Relaxed structures: Cmmm Nb5B6(010) on Pnma NiSi(011)

6 cells of Nb5B6(010) on 2 of NiSi(011), with [100] along [01-1]; the film is strained by +3.2% and +2.9% in the plane and −1.2% along its normal. The learned potential PET-MAD placed the film on the substrate, for up to three pairs of terminations. DFT then relaxed up to 6 Å on each side of the interface, with the rest of the substrate held and the rest of the film rigid, and the same atoms of each slab alone.

The interface (72 B, 60 Nb, 40 Ni and 40 Si atoms), relaxed in r2SCAN+rVV10:
212
Lattice="0 6.486 0 -10.218 0 0 0 0 50.4" pbc="T T F"
Si -9.343 1.439 7.596
Si -4.234 1.439 7.596
Si -8.537 4.678 7.587
Si -3.428 4.678 7.587
Ni -7.664 0.145 8.319
Ni -2.555 0.145 8.319
Ni -5.11 3.39 8.318
Ni -0.001 3.39 8.318
Ni -7.732 2.756 8.565
Ni -2.623 2.756 8.565
Ni -10.148 5.998 8.558
Ni -5.039 5.998 8.558
Si -6.041 1.446 9.241
Si -0.932 1.446 9.241
Si -6.731 4.692 9.238
Si -1.622 4.692 9.238
Si -9.281 2.918 10.303
Si -4.172 2.918 10.303
Si -8.6 6.159 10.302
Si -3.491 6.159 10.302
Ni -7.611 1.607 11.036
Ni -2.502 1.607 11.036
Ni -5.161 4.851 11.037
Ni -0.052 4.851 11.037
Ni -10.191 1.036 11.363
Ni -5.082 1.036 11.363
Ni -7.689 4.28 11.367
Ni -2.58 4.28 11.367
Si -6.03 2.966 12.148
Si -0.921 2.966 12.148
Si -6.741 6.21 12.146
Si -1.632 6.21 12.146
Si -8.578 1.331 13.089
Si -3.469 1.331 13.089
Si -9.304 4.574 13.089
Si -4.195 4.574 13.089
Ni -5.15 0.033 13.865
Ni -0.041 0.033 13.865
Ni -7.622 3.276 13.865
Ni -2.513 3.276 13.865
Ni -10.177 2.69 14.216
Ni -5.068 2.69 14.216
Ni -7.705 5.933 14.216
Ni -2.595 5.933 14.216
Si -6.749 1.392 14.992
Si -1.64 1.392 14.992
Si -6.023 4.635 14.992
Si -0.914 4.635 14.992
Si -4.196 6.26 15.943
Si -8.604 3.01 15.959
Si -3.468 2.992 15.952
Si -9.321 6.251 15.969
Ni -5.14 1.706 16.729
Ni -7.65 4.948 16.743
Ni -2.508 4.944 16.659
Ni -0.052 1.69 16.767
Ni -5.081 4.361 17.043
Ni -7.721 1.119 17.067
Ni -2.599 1.105 17.075
Ni -10.18 4.372 17.103
Si -6.765 3.067 17.801
Si -6.027 6.309 17.798
Si -1.646 3.065 17.864
Si -0.971 6.268 17.904
Si -3.475 4.609 18.686
Si -9.271 1.324 18.857
Si -4.217 1.385 18.879
Si -8.559 4.601 18.916
Ni -5.205 3.303 19.518
Ni -0.046 3.294 19.539
Ni -7.549 0.036 19.57
Ni -2.56 0.076 19.635
Ni -7.697 2.637 19.811
Ni -5.041 5.888 19.781
Ni -2.67 2.808 19.869
Ni -10.176 5.926 19.889
Si -0.898 1.453 20.426
Si -6.079 1.45 20.817
Si -6.63 4.67 20.806
Si -2.786 4.78 21.017
Nb -4.591 3.167 22.239
Nb -8.127 6.413 22.196
Nb -8.113 3.177 22.317
Nb -1.223 3.156 22.319
Nb -4.566 6.424 22.319
Nb -1.253 6.397 22.358
B -6.368 1.543 23.037
B -6.338 4.79 23.029
B -9.745 1.538 23.123
B -2.943 1.544 23.135
B -9.754 4.79 23.095
B -2.939 4.776 23.148
B -6.344 3.157 24.014
B -6.364 6.4 23.998
B -9.765 3.156 24.087
B -2.941 3.15 24.069
B -9.749 6.402 24.064
B -2.934 6.41 24.103
Nb -8.043 1.536 24.78
Nb -4.668 1.538 24.782
Nb -1.229 1.54 24.814
Nb -8.037 4.779 24.768
Nb -4.663 4.777 24.786
Nb -1.223 4.775 24.811
Nb -9.745 3.158 26.633
Nb -6.35 3.159 26.613
Nb -2.945 3.16 26.635
Nb -9.748 6.402 26.635
Nb -6.35 6.401 26.614
Nb -2.947 6.4 26.631
B -8.051 1.536 27.318
B -4.645 1.536 27.318
B -1.239 1.536 27.318
B -8.051 4.779 27.318
B -4.645 4.779 27.318
B -1.239 4.779 27.318
B -8.05 3.159 28.282
B -4.644 3.159 28.282
B -1.238 3.159 28.282
B -8.05 6.402 28.282
B -4.644 6.402 28.282
B -1.238 6.402 28.282
Nb -9.753 1.538 29.173
Nb -6.347 1.538 29.173
Nb -2.941 1.538 29.173
Nb -9.753 4.781 29.173
Nb -6.347 4.781 29.173
Nb -2.941 4.781 29.173
B -8.051 3.159 30.065
B -4.645 3.159 30.065
B -1.239 3.159 30.065
B -8.051 6.402 30.065
B -4.645 6.402 30.065
B -1.239 6.402 30.065
B -8.052 1.538 31.028
B -4.646 1.538 31.028
B -1.24 1.538 31.028
B -8.052 4.781 31.028
B -4.646 4.781 31.028
B -1.24 4.781 31.028
Nb -9.755 3.16 31.733
Nb -6.349 3.16 31.733
Nb -2.943 3.16 31.733
Nb -9.755 6.403 31.733
Nb -6.349 6.403 31.733
Nb -2.943 6.403 31.733
Nb -8.052 1.539 33.551
Nb -4.646 1.539 33.551
Nb -1.24 1.539 33.551
Nb -8.052 4.782 33.551
Nb -4.646 4.782 33.551
Nb -1.24 4.782 33.551
B -9.755 3.158 34.263
B -6.349 3.158 34.263
B -2.943 3.158 34.263
B -9.755 6.401 34.263
B -6.349 6.401 34.263
B -2.943 6.401 34.263
B -9.755 1.538 35.323
B -6.349 1.538 35.323
B -2.943 1.538 35.323
B -9.755 4.781 35.323
B -6.349 4.781 35.323
B -2.943 4.781 35.323
Nb -8.051 3.159 36.034
Nb -4.645 3.159 36.034
Nb -1.239 3.159 36.034
Nb -8.051 6.402 36.034
Nb -4.645 6.402 36.034
Nb -1.239 6.402 36.034
Nb -9.755 1.538 37.852
Nb -6.349 1.538 37.852
Nb -2.943 1.538 37.852
Nb -9.755 4.781 37.852
Nb -6.349 4.781 37.852
Nb -2.943 4.781 37.852
B -8.052 3.158 38.553
B -4.646 3.158 38.553
B -1.24 3.158 38.553
B -8.052 6.401 38.553
B -4.646 6.401 38.553
B -1.24 6.401 38.553
B -8.053 1.536 39.506
B -4.647 1.536 39.506
B -1.241 1.536 39.506
B -8.053 4.779 39.506
B -4.647 4.779 39.506
B -1.241 4.779 39.506
Nb -9.755 3.158 40.409
Nb -6.349 3.158 40.409
Nb -2.943 3.158 40.409
Nb -9.755 6.401 40.409
Nb -6.349 6.401 40.409
Nb -2.943 6.401 40.409
B -8.053 1.537 41.282
B -4.647 1.537 41.282
B -1.241 1.537 41.282
B -8.053 4.78 41.282
B -4.647 4.78 41.282
B -1.241 4.78 41.282
B -8.054 3.157 42.215
B -4.648 3.157 42.215
B -1.242 3.157 42.215
B -8.054 6.4 42.215
B -4.648 6.4 42.215
B -1.242 6.4 42.215
Nb -9.756 1.535 42.884
Nb -6.35 1.535 42.884
Nb -2.944 1.535 42.884
Nb -9.756 4.778 42.884
Nb -6.35 4.778 42.884
Nb -2.944 4.778 42.884

The strained slab of Cmmm Nb5B6(010) alone (72 B and 60 Nb atoms), relaxed in r2SCAN+rVV10:
132
Lattice="0 6.486 0 -10.218 0 0 0 0 33.6" pbc="T T F"
Nb -8.072 3.134 6.541
Nb -4.665 3.135 6.541
Nb -1.26 3.135 6.541
Nb -8.071 6.378 6.542
Nb -4.665 6.378 6.541
Nb -1.26 6.378 6.542
B -9.775 1.513 7.204
B -6.368 1.513 7.204
B -2.962 1.513 7.205
B -9.775 4.756 7.204
B -6.368 4.756 7.204
B -2.962 4.756 7.204
B -9.775 3.136 8.21
B -6.368 3.136 8.21
B -2.962 3.136 8.21
B -9.775 6.379 8.21
B -6.368 6.379 8.21
B -2.962 6.379 8.21
Nb -8.071 1.515 8.924
Nb -4.666 1.515 8.924
Nb -1.26 1.515 8.924
Nb -8.072 4.758 8.924
Nb -4.666 4.758 8.924
Nb -1.259 4.758 8.924
Nb -9.774 3.136 10.788
Nb -6.368 3.136 10.788
Nb -2.962 3.136 10.788
Nb -9.774 6.379 10.788
Nb -6.368 6.379 10.788
Nb -2.962 6.379 10.788
B -8.072 1.514 11.47
B -4.666 1.514 11.47
B -1.26 1.514 11.47
B -8.072 4.757 11.47
B -4.666 4.757 11.47
B -1.26 4.757 11.47
B -8.071 3.137 12.434
B -4.665 3.137 12.434
B -1.259 3.137 12.434
B -8.071 6.38 12.434
B -4.665 6.38 12.434
B -1.259 6.38 12.434
Nb -9.773 1.516 13.325
Nb -6.367 1.516 13.325
Nb -2.962 1.516 13.325
Nb -9.773 4.759 13.325
Nb -6.367 4.759 13.325
Nb -2.962 4.759 13.325
B -8.072 3.137 14.217
B -4.665 3.137 14.217
B -1.26 3.137 14.217
B -8.072 6.38 14.217
B -4.665 6.38 14.217
B -1.26 6.38 14.217
B -8.073 1.516 15.181
B -4.667 1.516 15.181
B -1.261 1.516 15.181
B -8.073 4.759 15.181
B -4.667 4.759 15.181
B -1.261 4.759 15.181
Nb -9.775 3.139 15.885
Nb -6.369 3.139 15.885
Nb -2.963 3.139 15.885
Nb -9.775 6.381 15.885
Nb -6.369 6.381 15.885
Nb -2.963 6.381 15.885
Nb -8.073 1.517 17.703
Nb -4.667 1.517 17.703
Nb -1.261 1.517 17.703
Nb -8.073 4.76 17.703
Nb -4.667 4.76 17.703
Nb -1.261 4.76 17.703
B -9.775 3.136 18.415
B -6.37 3.136 18.415
B -2.963 3.136 18.415
B -9.775 6.379 18.415
B -6.37 6.379 18.415
B -2.963 6.379 18.415
B -9.775 1.516 19.475
B -6.37 1.516 19.475
B -2.963 1.516 19.475
B -9.775 4.759 19.475
B -6.37 4.759 19.475
B -2.963 4.759 19.475
Nb -8.072 3.138 20.186
Nb -4.666 3.138 20.186
Nb -1.26 3.138 20.186
Nb -8.072 6.381 20.186
Nb -4.666 6.381 20.186
Nb -1.26 6.381 20.186
Nb -9.776 1.516 22.004
Nb -6.37 1.516 22.004
Nb -2.964 1.516 22.004
Nb -9.776 4.759 22.004
Nb -6.37 4.759 22.004
Nb -2.964 4.759 22.004
B -8.073 3.136 22.705
B -4.667 3.136 22.705
B -1.261 3.136 22.705
B -8.073 6.379 22.705
B -4.667 6.379 22.705
B -1.261 6.379 22.705
B -8.073 1.515 23.658
B -4.667 1.515 23.658
B -1.261 1.515 23.658
B -8.073 4.758 23.658
B -4.667 4.758 23.658
B -1.261 4.758 23.658
Nb -9.775 3.136 24.561
Nb -6.369 3.136 24.561
Nb -2.963 3.136 24.561
Nb -9.775 6.379 24.561
Nb -6.369 6.379 24.561
Nb -2.963 6.379 24.561
B -8.073 1.515 25.434
B -4.668 1.515 25.434
B -1.262 1.515 25.434
B -8.073 4.758 25.434
B -4.668 4.758 25.434
B -1.262 4.758 25.434
B -8.074 3.135 26.367
B -4.668 3.135 26.367
B -1.262 3.135 26.367
B -8.074 6.378 26.367
B -4.668 6.378 26.367
B -1.262 6.378 26.367
Nb -9.776 1.513 27.036
Nb -6.37 1.513 27.036
Nb -2.964 1.513 27.036
Nb -9.776 4.756 27.036
Nb -6.37 4.756 27.036
Nb -2.964 4.756 27.036

The interface (72 B, 60 Nb, 40 Ni and 40 Si atoms), relaxed in r2SCAN+rVV10:
212
Lattice="0 6.486 0 -10.218 0 0 0 0 50.4" pbc="T T F"
Si -9.343 1.439 7.6
Si -4.234 1.439 7.6
Si -8.537 4.678 7.591
Si -3.428 4.678 7.591
Ni -7.664 0.145 8.323
Ni -2.555 0.145 8.323
Ni -5.11 3.39 8.322
Ni -0.001 3.39 8.322
Ni -7.732 2.756 8.569
Ni -2.623 2.756 8.569
Ni -10.148 5.998 8.562
Ni -5.039 5.998 8.562
Si -6.041 1.446 9.245
Si -0.932 1.446 9.245
Si -6.731 4.692 9.242
Si -1.622 4.692 9.242
Si -9.281 2.918 10.307
Si -4.172 2.918 10.307
Si -8.6 6.159 10.306
Si -3.491 6.159 10.306
Ni -7.611 1.607 11.04
Ni -2.502 1.607 11.04
Ni -5.161 4.851 11.041
Ni -0.052 4.851 11.041
Ni -10.191 1.036 11.367
Ni -5.082 1.036 11.367
Ni -7.689 4.28 11.371
Ni -2.58 4.28 11.371
Si -6.03 2.966 12.152
Si -0.921 2.966 12.152
Si -6.741 6.21 12.15
Si -1.632 6.21 12.15
Si -8.578 1.331 13.093
Si -3.469 1.331 13.093
Si -9.304 4.574 13.093
Si -4.195 4.574 13.093
Ni -5.15 0.033 13.869
Ni -0.041 0.033 13.869
Ni -7.622 3.276 13.869
Ni -2.513 3.276 13.869
Ni -10.177 2.69 14.219
Ni -5.068 2.69 14.219
Ni -7.705 5.933 14.219
Ni -2.595 5.933 14.219
Si -6.749 1.392 14.996
Si -1.64 1.392 14.996
Si -6.023 4.635 14.996
Si -0.914 4.635 14.996
Si -4.189 6.27 15.948
Si -8.604 3.02 15.963
Si -3.462 3.003 15.959
Si -9.321 6.263 15.974
Ni -5.136 1.716 16.727
Ni -7.648 4.96 16.74
Ni -2.502 4.955 16.665
Ni -0.051 1.702 16.766
Ni -5.075 4.375 17.046
Ni -7.72 1.137 17.073
Ni -2.594 1.121 17.086
Ni -10.178 4.383 17.11
Si -6.749 3.082 17.801
Si -6.034 6.321 17.805
Si -1.635 3.078 17.883
Si -0.963 6.283 17.913
Si -3.474 4.628 18.687
Si -9.27 1.359 18.867
Si -4.217 1.399 18.878
Si -8.559 4.628 18.909
Ni -5.189 3.321 19.544
Ni -7.557 0.066 19.585
Ni -0.04 3.321 19.573
Ni -2.559 0.089 19.651
Ni -7.677 2.677 19.804
Ni -5.045 5.917 19.784
Ni -2.669 2.82 19.885
Ni -10.167 5.954 19.896
Si -0.894 1.464 20.434
Si -6.071 1.45 20.808
Si -6.653 4.685 20.774
Si -2.798 4.785 21.013
Nb -8.11 3.135 22.323
Nb -4.579 3.162 22.276
Nb -1.229 3.155 22.339
Nb -8.107 6.418 22.257
Nb -4.557 6.403 22.336
Nb -1.251 6.388 22.369
B -6.376 1.529 23.025
B -6.333 4.772 23.024
B -9.72 1.53 23.08
B -2.939 1.536 23.11
B -9.748 4.777 23.084
B -2.925 4.771 23.13
B -6.344 3.154 23.934
B -6.358 6.394 23.927
B -2.928 3.147 23.983
B -9.752 3.153 23.99
B -9.738 6.398 23.974
B -2.925 6.404 24.01
Nb -8.042 1.532 24.877
Nb -4.651 1.537 24.868
Nb -1.221 1.535 24.89
Nb -8.04 4.775 24.86
Nb -4.649 4.774 24.872
Nb -1.208 4.773 24.896
B -9.738 3.153 25.783
B -6.341 3.154 25.754
B -2.939 3.153 25.781
B -9.736 6.395 25.779
B -6.342 6.397 25.752
B -2.938 6.397 25.787
B -9.741 1.531 26.738
B -6.339 1.532 26.724
B -2.937 1.534 26.736
B -9.736 4.776 26.735
B -6.343 4.776 26.721
B -2.936 4.774 26.737
Nb -8.042 3.154 27.441
Nb -4.636 3.154 27.441
Nb -1.23 3.154 27.441
Nb -8.042 6.397 27.441
Nb -4.636 6.397 27.441
Nb -1.23 6.397 27.441
Nb -9.745 1.532 29.259
Nb -6.339 1.532 29.259
Nb -2.933 1.532 29.259
Nb -9.745 4.776 29.259
Nb -6.339 4.776 29.259
Nb -2.933 4.776 29.259
B -8.042 3.152 29.971
B -4.636 3.152 29.971
B -1.23 3.152 29.971
B -8.042 6.395 29.971
B -4.636 6.395 29.971
B -1.23 6.395 29.971
B -8.042 1.531 31.031
B -4.636 1.531 31.031
B -1.23 1.531 31.031
B -8.042 4.774 31.031
B -4.636 4.774 31.031
B -1.23 4.774 31.031
Nb -9.744 3.153 31.742
Nb -6.338 3.153 31.742
Nb -2.932 3.153 31.742
Nb -9.744 6.396 31.742
Nb -6.338 6.396 31.742
Nb -2.932 6.396 31.742
Nb -8.042 1.531 33.56
Nb -4.636 1.531 33.56
Nb -1.23 1.531 33.56
Nb -8.042 4.774 33.56
Nb -4.636 4.774 33.56
Nb -1.23 4.774 33.56
B -9.744 3.151 34.265
B -6.338 3.151 34.265
B -2.932 3.151 34.265
B -9.744 6.394 34.265
B -6.338 6.394 34.265
B -2.932 6.394 34.265
B -9.743 1.531 35.229
B -6.337 1.531 35.229
B -2.931 1.531 35.229
B -9.743 4.774 35.229
B -6.337 4.774 35.229
B -2.931 4.774 35.229
Nb -8.04 3.153 36.12
Nb -4.634 3.153 36.12
Nb -1.228 3.153 36.12
Nb -8.04 6.396 36.12
Nb -4.634 6.396 36.12
Nb -1.228 6.396 36.12
B -9.744 1.531 37.012
B -6.338 1.531 37.012
B -2.932 1.531 37.012
B -9.744 4.774 37.012
B -6.338 4.774 37.012
B -2.932 4.774 37.012
B -9.745 3.153 37.976
B -6.339 3.153 37.976
B -2.933 3.153 37.976
B -9.745 6.396 37.976
B -6.339 6.396 37.976
B -2.933 6.396 37.976
Nb -8.041 1.533 38.665
Nb -4.636 1.533 38.665
Nb -1.23 1.533 38.665
Nb -8.041 4.776 38.665
Nb -4.636 4.776 38.665
Nb -1.23 4.776 38.665
Nb -9.744 3.152 40.499
Nb -6.338 3.152 40.499
Nb -2.932 3.152 40.499
Nb -9.744 6.395 40.499
Nb -6.338 6.395 40.499
Nb -2.932 6.395 40.499
B -8.042 1.532 41.205
B -4.636 1.532 41.205
B -1.23 1.532 41.205
B -8.042 4.775 41.205
B -4.636 4.775 41.205
B -1.23 4.775 41.205
B -8.043 3.152 42.209
B -4.637 3.152 42.209
B -1.231 3.152 42.209
B -8.043 6.395 42.209
B -4.637 6.395 42.209
B -1.231 6.395 42.209
Nb -9.745 1.529 42.881
Nb -6.339 1.529 42.881
Nb -2.933 1.529 42.881
Nb -9.745 4.772 42.881
Nb -6.339 4.772 42.881
Nb -2.933 4.772 42.881

The strained slab of Cmmm Nb5B6(010) alone (72 B and 60 Nb atoms), relaxed in r2SCAN+rVV10:
132
Lattice="0 6.486 0 -10.218 0 0 0 0 33.6" pbc="T T F"
Nb -8.044 3.153 6.557
Nb -4.639 3.153 6.557
Nb -1.233 3.154 6.557
Nb -8.045 6.397 6.557
Nb -4.639 6.397 6.557
Nb -1.233 6.396 6.557
B -9.748 1.532 7.191
B -6.342 1.532 7.191
B -2.936 1.532 7.191
B -9.748 4.775 7.191
B -6.342 4.775 7.191
B -2.936 4.775 7.191
B -9.748 3.154 8.109
B -6.341 3.154 8.11
B -2.936 3.154 8.109
B -9.748 6.397 8.11
B -6.342 6.397 8.11
B -2.936 6.397 8.109
Nb -8.044 1.532 9.04
Nb -4.639 1.532 9.04
Nb -1.233 1.532 9.04
Nb -8.045 4.776 9.04
Nb -4.639 4.776 9.04
Nb -1.233 4.776 9.04
B -9.748 3.154 9.935
B -6.342 3.154 9.935
B -2.936 3.154 9.935
B -9.748 6.397 9.935
B -6.342 6.397 9.935
B -2.936 6.397 9.935
B -9.748 1.532 10.887
B -6.341 1.532 10.887
B -2.936 1.532 10.887
B -9.748 4.775 10.887
B -6.342 4.775 10.887
B -2.936 4.775 10.887
Nb -8.044 3.154 11.596
Nb -4.638 3.154 11.596
Nb -1.232 3.154 11.596
Nb -8.044 6.397 11.596
Nb -4.638 6.397 11.596
Nb -1.232 6.397 11.596
Nb -9.748 1.532 13.414
Nb -6.342 1.532 13.414
Nb -2.936 1.532 13.414
Nb -9.748 4.775 13.414
Nb -6.342 4.775 13.414
Nb -2.936 4.775 13.414
B -8.045 3.152 14.126
B -4.639 3.152 14.126
B -1.233 3.152 14.126
B -8.045 6.395 14.126
B -4.639 6.395 14.126
B -1.233 6.395 14.126
B -8.045 1.531 15.186
B -4.639 1.531 15.186
B -1.233 1.531 15.186
B -8.045 4.774 15.186
B -4.639 4.774 15.186
B -1.233 4.774 15.186
Nb -9.747 3.153 15.897
Nb -6.341 3.153 15.897
Nb -2.935 3.153 15.897
Nb -9.747 6.396 15.897
Nb -6.341 6.396 15.897
Nb -2.935 6.396 15.897
Nb -8.045 1.531 17.715
Nb -4.639 1.531 17.715
Nb -1.233 1.531 17.715
Nb -8.045 4.774 17.715
Nb -4.639 4.774 17.715
Nb -1.233 4.774 17.715
B -9.747 3.151 18.42
B -6.341 3.151 18.42
B -2.935 3.151 18.42
B -9.747 6.394 18.42
B -6.341 6.394 18.42
B -2.935 6.394 18.42
B -9.746 1.53 19.384
B -6.34 1.53 19.384
B -2.934 1.53 19.384
B -9.746 4.774 19.384
B -6.34 4.774 19.384
B -2.934 4.774 19.384
Nb -8.043 3.153 20.275
Nb -4.637 3.153 20.275
Nb -1.231 3.153 20.275
Nb -8.043 6.396 20.275
Nb -4.637 6.396 20.275
Nb -1.231 6.396 20.275
B -9.747 1.53 21.167
B -6.341 1.53 21.167
B -2.935 1.53 21.167
B -9.747 4.774 21.167
B -6.341 4.774 21.167
B -2.935 4.774 21.167
B -9.748 3.153 22.131
B -6.342 3.153 22.131
B -2.936 3.153 22.131
B -9.748 6.396 22.131
B -6.342 6.396 22.131
B -2.936 6.396 22.131
Nb -8.044 1.533 22.82
Nb -4.638 1.533 22.82
Nb -1.232 1.533 22.82
Nb -8.044 4.776 22.82
Nb -4.638 4.776 22.82
Nb -1.232 4.776 22.82
Nb -9.747 3.152 24.654
Nb -6.341 3.152 24.654
Nb -2.935 3.152 24.654
Nb -9.747 6.395 24.654
Nb -6.341 6.395 24.654
Nb -2.935 6.395 24.654
B -8.045 1.532 25.36
B -4.639 1.532 25.36
B -1.233 1.532 25.36
B -8.045 4.775 25.36
B -4.639 4.775 25.36
B -1.233 4.775 25.36
B -8.046 3.151 26.364
B -4.639 3.151 26.364
B -1.234 3.151 26.364
B -8.046 6.394 26.364
B -4.639 6.394 26.364
B -1.234 6.394 26.364
Nb -9.748 1.529 27.036
Nb -6.342 1.529 27.036
Nb -2.936 1.529 27.036
Nb -9.748 4.772 27.036
Nb -6.342 4.772 27.036
Nb -2.936 4.772 27.036
